Relaxed crystal structures

Li2Mo2Se3 (P-1), relaxed in r2SCAN:
{"group": "P-1", "cell": {"a": 6.958, "b": 7.033, "c": 9.06, "alpha": 74.1, "beta": 106.92, "gamma": 92.08}, "sites": [["Mo", "2i", 0.2713, 0.9189, 0.0726], ["Mo", "2i", 0.0715, 0.265, 0.964], ["Mo", "2i", 0.0019, -0.0029, 0.206], ["Se", "2i", 0.3492, 0.1616, 0.2528], ["Se", "2i", 0.3268, 0.1974, 0.8199], ["Se", "2i", 0.2069, 0.6513, 0.3176], ["Se", "2i", 0.197, 0.6595, 0.9017], ["Se", "1b", 0, 0, 0.5], ["Li", "2i", 0.323, 0.8592, 0.5186], ["Li", "2i", 0.1875, 0.3001, 0.4906], ["Li", "2i", 0.4598, 0.5054, 0.1638]]}

Li2Mo3Se4 (P1), relaxed in r2SCANh:
{"group": "P1", "cell": {"a": 6.998, "b": 6.976, "c": 6.967, "alpha": 94.45, "beta": 96.18, "gamma": 94.74}, "sites": [["Mo", "1a", 0.4156, 0.5447, 0.2436], ["Mo", "1a", 0.5446, 0.2489, 0.4136], ["Mo", "1a", 0.2512, 0.4163, 0.5376], ["Mo", "1a", 0.5895, 0.4562, 0.7488], ["Mo", "1a", 0.4617, 0.7525, 0.5803], ["Mo", "1a", 0.7541, 0.5842, 0.4539], ["Se", "1a", 0.207, 0.2177, 0.2046], ["Se", "1a", 0.7961, 0.7883, 0.7898], ["Se", "1a", 0.2989, 0.6228, 0.8683], ["Se", "1a", 0.6266, 0.878, 0.2879], ["Se", "1a", 0.8793, 0.2927, 0.6254], ["Se", "1a", 0.7059, 0.3751, 0.1226], ["Se", "1a", 0.3839, 0.124, 0.7067], ["Se", "1a", 0.1241, 0.7103, 0.3655], ["Li", "1a", 0.8645, 0.0526, 0.0841], ["Li", "1a", 0.3825, 0.9688, 0.0233], ["Li", "1a", 0.9915, 0.5396, 0.0004], ["Li", "1a", 0.031, 0.9797, 0.5884]]}

Li2CaMo6Se8 (P-1), relaxed in r2SCAN:
{"group": "P-1", "cell": {"a": 7.03, "b": 6.946, "c": 6.942, "alpha": 94.09, "beta": 92.67, "gamma": 87.81}, "sites": [["Ca", "1a", 0, 0, 0], ["Li", "1d", 0.5, 0, 0], ["Li", "1c", 0, 0.5, 0], ["Mo", "2i", 0.421, 0.5552, 0.2475], ["Mo", "2i", 0.5585, 0.2445, 0.42], ["Mo", "2i", 0.2484, 0.4333, 0.5467], ["Se", "2i", 0.2403, 0.2415, 0.2179], ["Se", "2i", 0.2771, 0.6502, 0.8803], ["Se", "2i", 0.6273, 0.8655, 0.29], ["Se", "2i", 0.8847, 0.2607, 0.6258]]}

Li2Mo3Se4 (P-1), relaxed in r2SCAN:
{"group": "P-1", "cell": {"a": 7.008, "b": 7.044, "c": 6.932, "alpha": 91, "beta": 96.66, "gamma": 95.72}, "sites": [["Li", "2i", 0.2934, 0.9349, 1.0612], ["Li", "1c", 0, 0.5, 0], ["Li", "1b", 0, 0, 0.5], ["Mo", "2i", 0.4132, 0.5479, 0.2449], ["Mo", "2i", 0.5379, 0.25, 0.4233], ["Mo", "2i", 0.2477, 0.4146, 0.5464], ["Se", "2i", 0.1939, 0.2256, 0.2192], ["Se", "2i", 0.2995, 0.6181, 0.867], ["Se", "2i", 0.6243, 0.8856, 0.2768], ["Se", "2i", 0.8758, 0.2904, 0.6391]]}
